Relaxed structures: Pm-3m LaB6(111) on P-62m TaN(10-10)

1 cell of LaB6(111) on 2 of TaN(10-10), with [1-10] along [0001]; the film is strained by +2.2% and −0.9% in the plane and −0.3% along its normal. The learned potential PET-MAD placed the film on the substrate, for up to three pairs of terminations. DFT then relaxed up to 6 Å on each side of the interface, with the rest of the substrate held and the rest of the film rigid, and the same atoms of each slab alone.

The interface (30 B, 5 La, 18 N and 18 Ta atoms), relaxed in r2SCAN+rVV10:
71
Lattice="-5.81 0 0 -2.905 -5.1927 0 0 0 38.4" pbc="T T F"
Ta -7.262 -4.957 7.318
Ta -4.357 -4.957 7.318
N -5.805 -3.502 7.293
N -2.9 -3.502 7.293
N -5.808 -0.958 8.244
N -2.903 -0.958 8.244
Ta -4.355 -2.541 8.582
Ta -1.45 -2.541 8.582
N -5.808 -3.151 10.077
N -2.903 -3.151 10.077
Ta -5.809 0 10.111
Ta -2.904 0 10.111
Ta -7.262 -2.598 11.589
Ta -4.357 -2.598 11.589
N -5.81 -1.02 11.867
N -2.905 -1.02 11.867
N -5.81 -3.616 12.832
N -2.905 -3.616 12.832
Ta -4.357 0 13.099
Ta -1.452 0 13.099
Ta -5.811 -2.592 14.588
Ta -2.906 -2.588 14.594
N -5.81 -0.557 14.595
N -2.905 -0.551 14.588
Ta -7.273 -5.183 16.093
Ta -4.349 -5.183 16.093
N -5.811 -3.616 16.34
N -2.906 -3.61 16.361
N -2.907 -1.039 17.269
N -5.81 -0.984 17.412
Ta -7.255 -2.602 17.6
Ta -4.368 -2.603 17.6
Ta -5.812 -5.053 18.869
N -5.811 -3.104 18.978
N -2.908 -3.108 19.084
Ta -2.902 -5.109 19.249
B -2.907 -2.446 20.535
B -3.8 -0.895 20.697
B -2.021 -0.894 20.698
La -5.82 -2.93 21.402
B -2.909 -3.742 21.666
B -4.92 -0.126 21.693
B -0.902 -0.123 21.693
B -7.84 -4.244 23.12
B -3.79 -4.242 23.121
B -5.819 -0.586 23.161
La -2.91 -1.279 23.542
B -6.7 -3.516 24.107
B -4.931 -3.51 24.105
B -5.82 -1.974 24.111
B -5.808 -4.031 25.54
B -6.701 -2.499 25.541
B -4.944 -2.486 25.542
La -2.913 -4.718 26.019
B -2.053 -1.785 26.492
B -3.794 -1.75 26.492
B -2.894 -0.228 26.486
B -2.917 -2.275 27.94
B -3.79 -0.733 27.935
B -2.037 -0.737 27.935
La -5.816 -2.992 28.344
B -2.917 -3.681 28.896
B -4.953 -0.005 28.908
B -0.873 -0.01 28.91
B -7.862 -4.178 30.382
B -3.772 -4.179 30.383
B -5.818 -0.493 30.393
La -2.917 -1.241 30.695
B -6.622 -3.391 31.098
B -5.011 -3.389 31.097
B -5.818 -1.987 31.102

The strained slab of Pm-3m LaB6(111) alone (30 B and 5 La atoms), relaxed in r2SCAN+rVV10:
35
Lattice="-5.81 0 0 -2.905 -5.1927 0 0 0 24" pbc="T T F"
B -2.907 -2.313 6.903
B -3.72 -0.911 6.903
B -2.099 -0.911 6.898
La -5.822 -3.06 7.334
B -2.91 -3.796 7.643
B -4.945 -0.127 7.659
B -0.875 -0.123 7.653
B -7.847 -4.287 9.108
B -3.789 -4.283 9.107
B -5.822 -0.627 9.123
La -2.917 -1.316 9.694
B -6.699 -3.563 10.085
B -4.938 -3.558 10.085
B -5.826 -2.017 10.08
B -5.815 -4.07 11.531
B -6.706 -2.538 11.522
B -4.95 -2.524 11.522
La -2.919 -4.759 12.014
B -3.8 -1.791 12.487
B -2.058 -1.826 12.487
B -2.9 -0.269 12.48
B -2.923 -2.316 13.935
B -3.795 -0.774 13.93
B -2.042 -0.778 13.93
La -5.822 -3.033 14.339
B -2.922 -3.722 14.891
B -0.878 -0.051 14.904
B -4.959 -0.046 14.903
B -7.868 -4.219 16.377
B -3.777 -4.22 16.378
B -5.823 -0.534 16.388
La -2.923 -1.282 16.689
B -6.628 -3.432 17.093
B -5.017 -3.43 17.092
B -5.824 -2.028 17.097

The interface (30 B, 5 La, 18 N and 18 Ta atoms), relaxed in r2SCAN+rVV10:
71
Lattice="-5.81 0 0 -2.905 -5.1927 0 0 0 38.4" pbc="T T F"
Ta -5.803 -2.547 7.183
Ta -2.898 -2.547 7.183
N -5.807 -0.665 7.321
N -2.902 -0.665 7.321
Ta -4.354 -0.034 8.677
Ta -1.449 -0.034 8.677
N -5.806 -3.564 8.903
N -2.901 -3.564 8.903
N -5.807 -0.995 9.989
N -2.902 -0.995 9.989
Ta -4.355 -2.581 10.212
Ta -1.45 -2.581 10.212
Ta -5.808 -5.181 11.728
Ta -2.903 -5.181 11.728
N -5.808 -3.161 11.707
N -2.903 -3.161 11.707
Ta -4.357 -2.596 13.219
Ta -1.453 -2.596 13.219
N -5.81 -1.02 13.486
N -2.905 -1.02 13.486
N -5.809 -3.615 14.445
N -2.905 -3.616 14.445
Ta -7.262 -5.192 14.72
Ta -1.452 0 14.715
Ta -5.802 -2.599 16.214
Ta -2.912 -2.599 16.213
N -5.792 -0.56 16.214
N -2.921 -0.56 16.213
Ta -4.356 -5.169 17.692
Ta -4.356 -0.026 17.754
N -5.763 -3.614 17.978
N -2.949 -3.615 17.977
Ta -1.451 -2.572 19.008
N -5.858 -0.981 18.963
N -2.855 -0.981 18.962
Ta -4.355 -2.516 19.273
B -7.267 -4.478 21.049
B -6.348 -3.106 20.985
B -2.378 -3.109 20.985
La -1.457 -0.161 21.263
B -4.361 -0.747 21.832
B -5.234 -2.305 21.895
B -3.491 -2.306 21.894
B -4.366 -2.759 23.341
B -5.239 -1.231 23.289
B -3.486 -1.235 23.289
La -7.27 -3.471 23.726
B -4.367 -4.162 24.248
B -2.332 -0.504 24.242
B -0.58 -0.496 24.241
B -5.248 -4.681 25.678
B -3.491 -4.668 25.68
B -1.452 -1.022 25.679
La -4.365 -1.706 26.164
B -6.41 -3.966 26.637
B -2.341 -3.931 26.637
B -1.441 -2.409 26.631
B -7.275 -4.456 28.085
B -6.394 -2.918 28.08
B -2.337 -2.914 28.08
La -4.363 -5.173 28.489
B -4.369 -0.67 29.041
B -5.23 -2.191 29.055
B -3.5 -2.186 29.053
B -4.365 -2.674 30.538
B -5.224 -1.167 30.528
B -3.504 -1.167 30.527
La -7.274 -3.422 30.84
B -4.365 -4.168 31.247
B -2.265 -0.379 31.243
B -0.653 -0.377 31.242

The interface (30 B, 5 La, 18 N and 18 Ta atoms), relaxed in r2SCAN+rVV10:
71
Lattice="-5.81 0 0 -2.905 -5.1927 0 0 0 38.4" pbc="T T F"
N -5.805 -1.078 6.918
N -2.9 -1.078 6.918
Ta -4.352 -2.387 7.299
Ta -1.448 -2.387 7.299
Ta -5.809 -5.175 8.574
Ta -2.904 -5.175 8.574
N -5.806 -3.151 8.663
N -2.901 -3.151 8.663
Ta -4.356 -2.592 10.166
Ta -1.451 -2.592 10.166
N -5.809 -0.996 10.368
N -2.904 -0.996 10.368
N -5.809 -3.608 11.395
N -2.904 -3.608 11.395
Ta -7.262 -5.19 11.636
Ta -4.357 -5.19 11.636
Ta -5.81 -2.596 13.149
Ta -2.905 -2.596 13.149
N -5.81 -0.557 13.149
N -2.905 -0.557 13.149
Ta -4.358 -0.007 14.652
Ta -1.453 -0.008 14.652
N -5.809 -3.625 14.899
N -2.907 -3.624 14.899
N -5.81 -1.011 15.897
N -2.908 -1.013 15.896
Ta -7.264 -2.607 16.124
Ta -4.359 -2.611 16.121
N -5.815 -3.166 17.619
N -2.91 -3.142 17.625
Ta -5.816 -5.19 17.689
Ta -0.003 0 17.689
Ta -4.357 -2.535 19.082
Ta -1.476 -2.502 19.053
N -5.829 -1.112 19.348
N -2.943 -1.038 19.39
B -3.053 -1.389 20.869
B -2.335 -3.039 21.088
B -3.992 -2.935 21.243
La -6.026 -0.617 21.641
B -6.937 -3.756 22.024
B -3.124 -0.054 21.997
B -5.189 -3.689 22.099
B -6.933 -4.814 23.489
B -5.202 -4.785 23.51
B -6.103 -3.247 23.513
La -3.172 -2.557 23.959
B -6.092 -1.86 24.461
B -5.187 -0.336 24.46
B -1.141 -0.314 24.471
B -3.152 -5.004 25.907
B -5.197 -1.359 25.901
B -1.142 -1.343 25.902
La -6.07 -4.315 26.384
B -3.146 -3.612 26.851
B -4.046 -2.091 26.857
B -2.305 -2.056 26.858
B -4.042 -3.108 28.301
B -2.289 -3.103 28.301
B -3.17 -1.565 28.305
La -6.068 -0.848 28.71
B -6.935 -3.83 29.275
B -5.205 -3.835 29.274
B -3.169 -0.159 29.261
B -6.928 -4.854 30.749
B -5.209 -4.855 30.748
B -6.07 -3.347 30.759
La -3.169 -2.6 31.06
B -6.07 -1.854 31.468
B -5.263 -0.452 31.463
B -1.065 -0.45 31.463
